Relaxed structures: Mo(110) on MgO(001) (rock salt structure)

The metal film is strained to fit the substrate, and the learned potential PET-MAD placed it. DFT then relaxed the substrate's upper half and the film's two nearest planes, with the rest of the film rigid.

The substrate's slab alone (24 Mg and 24 O atoms), relaxed in r2SCAN+rVV10:
48
Lattice="2.9665 2.9665 0 -8.8994 8.8994 0 0 0 26.8245" pbc="T T F"
Mg 0 0 5.54
O -1.483 1.483 5.5
O 1.483 1.483 5.5
Mg -2.966 2.966 5.54
Mg 0 2.966 5.54
O -4.45 4.45 5.5
O -1.483 4.45 5.5
Mg -5.933 5.933 5.54
Mg -2.967 5.933 5.54
O -7.416 7.416 5.5
O -4.45 7.416 5.5
Mg -5.933 8.899 5.54
O 0 0 7.622
Mg -1.483 1.483 7.622
Mg 1.483 1.483 7.622
O -2.966 2.966 7.622
O 0 2.966 7.622
Mg -4.45 4.45 7.622
Mg -1.483 4.45 7.622
O -5.933 5.933 7.622
O -2.967 5.933 7.622
Mg -7.416 7.416 7.622
Mg -4.45 7.416 7.622
O -5.933 8.899 7.622
Mg 0 0 9.72
O -1.483 1.483 9.72
O 1.483 1.483 9.72
Mg -2.966 2.966 9.72
Mg 0 2.966 9.72
O -4.45 4.45 9.72
O -1.483 4.45 9.72
Mg -5.933 5.933 9.72
Mg -2.967 5.933 9.72
O -7.416 7.416 9.72
O -4.45 7.416 9.72
Mg -5.933 8.899 9.72
O 0 0 11.841
Mg -1.483 1.483 11.801
Mg 1.483 1.483 11.801
O -2.967 2.966 11.841
O 0 2.966 11.841
Mg -4.45 4.45 11.801
Mg -1.483 4.45 11.801
O -5.933 5.933 11.841
O -2.967 5.933 11.841
Mg -7.416 7.416 11.801
Mg -4.45 7.416 11.801
O -5.933 8.899 11.841

The strained film alone (32 Mo atoms), relaxed in r2SCAN+rVV10:
32
Lattice="2.9665 2.9665 0 -8.8994 8.8994 0 0 0 26.8245" pbc="T T F"
Mo -0.848 1.537 14.013
Mo 1.748 1.908 14.013
Mo -3.073 3.762 14.013
Mo -0.477 4.133 14.013
Mo -5.297 5.987 14.013
Mo -2.702 6.358 14.013
Mo -7.522 8.212 14.013
Mo -4.927 8.582 14.013
Mo 0.266 0.423 16.239
Mo -1.959 2.648 16.239
Mo 0.636 3.019 16.239
Mo -4.184 4.873 16.239
Mo -1.588 5.244 16.239
Mo -6.409 7.098 16.239
Mo -3.813 7.469 16.239
Mo -6.038 9.694 16.239
Mo -0.847 1.532 18.533
Mo 1.748 1.903 18.533
Mo -3.072 3.757 18.533
Mo -0.476 4.128 18.533
Mo -5.297 5.982 18.533
Mo -2.701 6.353 18.533
Mo -7.522 8.207 18.533
Mo -4.926 8.577 18.533
Mo 0.265 0.42 20.755
Mo -1.96 2.644 20.755
Mo 0.636 3.015 20.755
Mo -4.185 4.869 20.755
Mo -1.589 5.24 20.755
Mo -6.409 7.094 20.755
Mo -3.814 7.465 20.755
Mo -6.039 9.69 20.755
